Relaxed structures: Fd-3m C(111) on Pnnm InS(010)

6 cells of C(111) on 2 of InS(010), with [1-21] along [100]; the film is strained by +4.8% and +3.0% in the plane and −0.5% along its normal. The learned potential PET-MAD placed the film on the substrate, for up to three pairs of terminations. DFT then relaxed up to 6 Å on each side of the interface, with the rest of the substrate held and the rest of the film rigid, and the same atoms of each slab alone.

The interface (C84H6In20S20), relaxed in r2SCAN+rVV10:
130
Lattice="0 4.4877 0 -7.9088 0 0 0 0 56" pbc="T T F"
S -5.947 1.84 7.574
S -1.993 1.84 7.574
In -3.974 0.785 8.558
In -0.019 0.785 8.558
In -7.908 3.924 10.985
In -3.953 3.924 10.985
S -5.932 2.329 11.321
S -1.977 2.329 11.321
S -3.954 0.085 13.417
S 0 0.085 13.417
In -5.932 1.684 13.778
In -1.977 1.684 13.778
In -5.932 2.804 16.328
In -1.977 2.804 16.328
S -3.954 4.403 16.689
S 0 4.403 16.689
S -5.932 2.159 18.767
S -1.977 2.159 18.767
In -3.954 0.56 19.128
In 0 0.56 19.128
In -3.954 3.928 21.678
In 0 3.928 21.678
S -5.932 2.328 22.039
S -1.977 2.328 22.039
S -3.954 0.085 24.117
S 0 0.085 24.117
In -5.932 1.684 24.478
In -1.977 1.684 24.478
In -5.932 2.804 27.028
In -1.977 2.804 27.028
S -3.954 4.403 27.389
S 0 4.403 27.389
S -5.905 2.173 29.477
S -2.003 2.173 29.477
In -3.954 0.514 29.844
In 0 0.58 29.787
In -7.906 4.273 32.382
In -3.951 0.107 32.638
S -6.244 2.199 32.769
S -1.66 2.199 32.767
C -6.54 2.2 34.591
C -1.364 2.198 34.589
C -7.906 4.432 34.597
C -5.234 4.442 34.645
C -2.668 4.439 34.645
C -3.951 2.197 34.842
C -7.906 1.434 35.056
C -5.248 1.436 35.139
C -2.655 1.434 35.139
C -6.564 3.706 35.086
C -3.952 3.676 35.108
C -1.338 3.703 35.085
C -7.904 1.451 36.639
C -5.271 1.442 36.699
C -2.634 1.441 36.699
C -6.588 3.686 36.653
C -3.95 3.667 36.713
C -1.317 3.69 36.653
C -6.589 0.692 37.172
C -3.953 0.689 37.192
C -1.313 0.696 37.172
C -7.908 2.939 37.165
C -5.273 2.936 37.189
C -2.628 2.934 37.189
C -6.588 0.696 38.721
C -3.951 0.696 38.721
C -1.315 0.696 38.721
C -7.906 2.94 38.721
C -5.269 2.94 38.721
C -2.633 2.94 38.721
C -6.587 2.19 39.232
C -3.951 2.19 39.232
C -1.315 2.19 39.232
C -7.905 4.434 39.232
C -5.269 4.434 39.232
C -2.633 4.434 39.232
C -6.588 2.192 40.765
C -3.951 2.192 40.765
C -1.315 2.192 40.765
C -7.906 4.436 40.765
C -5.269 4.436 40.765
C -2.633 4.436 40.765
C -7.905 1.442 41.277
C -5.269 1.442 41.277
C -2.633 1.442 41.277
C -6.587 3.686 41.277
C -3.951 3.686 41.277
C -1.315 3.686 41.277
C -7.906 1.444 42.81
C -5.269 1.444 42.81
C -2.633 1.444 42.81
C -6.588 3.688 42.81
C -3.951 3.688 42.81
C -1.315 3.688 42.81
C -6.587 0.694 43.321
C -3.951 0.694 43.321
C -1.315 0.694 43.321
C -7.905 2.938 43.321
C -5.269 2.938 43.321
C -2.633 2.938 43.321
C -6.588 0.697 44.853
C -3.951 0.697 44.853
C -1.315 0.697 44.853
C -7.906 2.941 44.853
C -5.27 2.941 44.853
C -2.633 2.941 44.853
C -6.587 2.191 45.364
C -3.95 2.191 45.364
C -1.314 2.191 45.364
C -7.905 4.435 45.364
C -5.269 4.435 45.364
C -2.632 4.435 45.364
C -6.587 2.194 46.902
C -3.95 2.194 46.902
C -1.314 2.194 46.902
C -7.905 4.438 46.902
C -5.268 4.438 46.902
C -2.632 4.438 46.902
C -7.905 1.446 47.382
C -5.268 1.446 47.382
C -2.632 1.446 47.382
C -6.586 3.69 47.382
C -3.95 3.69 47.382
C -1.314 3.69 47.382
H -7.904 1.449 48.481
H -5.267 1.449 48.481
H -2.631 1.449 48.481
H -6.586 3.692 48.481
H -3.949 3.692 48.481
H -1.313 3.692 48.481
